Relaxed structures: Cu2WS4 on In2Se3-tet

In the stack, the two sheets are strained by up to about 3% to share a cell.

The stack (Cu12In24S24Se36W6), relaxed in r2SCAN+rVV10:
102
Lattice="12.081 0 0 -4.4285 14.2311 0 0 0 26.6583" pbc="T T F"
Se 0.009 0.005 7.017
Se 4.034 0.005 7.018
Se 8.061 0.005 7.018
Se 1.923 3.562 7.015
Se 5.946 3.562 7.018
Se 9.974 3.562 7.016
Se -0.193 7.121 7.017
Se 3.834 7.12 7.016
Se 7.859 7.121 7.018
Se -2.308 10.68 7.019
Se 1.72 10.679 7.018
Se 5.748 10.679 7.017
In -0.075 2.365 8.315
In 3.949 2.364 8.318
In 7.976 2.364 8.318
In 1.837 5.922 8.314
In 5.862 5.921 8.318
In 9.889 5.921 8.317
In -0.279 9.479 8.318
In 3.751 9.479 8.315
In 7.776 9.48 8.318
In -2.392 13.039 8.319
In 1.634 13.037 8.32
In 5.663 13.038 8.316
Se 1.98 1.178 9.991
Se 6.002 1.181 10
Se 10.033 1.184 9.992
Se -0.132 4.74 9.982
Se 3.891 4.739 9.993
Se 7.915 4.738 9.99
Se -2.253 8.295 9.99
Se 1.779 8.301 9.991
Se 5.8 8.298 9.99
Se -0.34 11.853 10
Se 3.688 11.86 9.996
Se 7.716 11.853 9.993
In 2.004 1.193 12.505
In 6.024 1.199 12.517
In 10.049 1.192 12.507
In -0.108 4.752 12.493
In 3.914 4.76 12.508
In 7.933 4.756 12.504
In -2.234 8.315 12.503
In 1.799 8.317 12.506
In 5.81 8.322 12.504
In -0.317 11.871 12.518
In 3.703 11.873 12.513
In 7.729 11.871 12.508
Se 1.911 3.543 13.719
Se 5.934 3.559 13.735
Se 9.968 3.557 13.706
Se -0.21 7.096 13.707
Se 3.811 7.11 13.735
Se 7.831 7.117 13.707
Se -2.333 10.662 13.73
Se 1.699 10.66 13.746
Se 5.719 10.672 13.733
Se -0.407 14.222 13.747
Se 3.62 14.229 13.745
Se 7.65 14.227 13.725
S 2.031 0.729 17.043
S 4.588 5.468 17.046
S 3.687 9.107 17.042
S 5.896 1.979 17.055
S 9.354 3.092 17.072
S 1.122 4.365 17.065
S 8.46 6.72 17.071
S -0.172 7.857 17.078
S 7.149 10.207 17.054
S -1.077 11.477 17.052
S 2.377 12.59 17.05
S 6.232 13.84 17.054
W 0.308 0.17 18.355
Cu 6.348 0.17 18.386
Cu 10.005 1.344 18.393
Cu 1.581 2.543 18.38
W 7.621 2.537 18.365
Cu 5.242 3.73 18.383
W 2.86 4.916 18.356
Cu 8.907 4.908 18.395
Cu 0.479 6.107 18.393
W -1.9 7.288 18.376
Cu 4.133 7.289 18.377
Cu 7.794 8.463 18.39
Cu -0.634 9.666 18.392
W 5.414 9.657 18.352
Cu 3.031 10.846 18.384
W 0.65 12.032 18.357
Cu 6.693 12.025 18.382
Cu -1.736 13.223 18.38
S 8.163 0.807 19.665
S -0.232 1.9 19.657
S 3.398 3.186 19.657
S 7.082 4.27 19.662
S -1.358 5.553 19.67
S 2.326 6.646 19.66
S 5.948 7.926 19.655
S -2.452 9.023 19.667
S 1.188 10.304 19.66
S 4.875 11.385 19.656
S -3.574 12.673 19.657
S 0.104 13.759 19.659
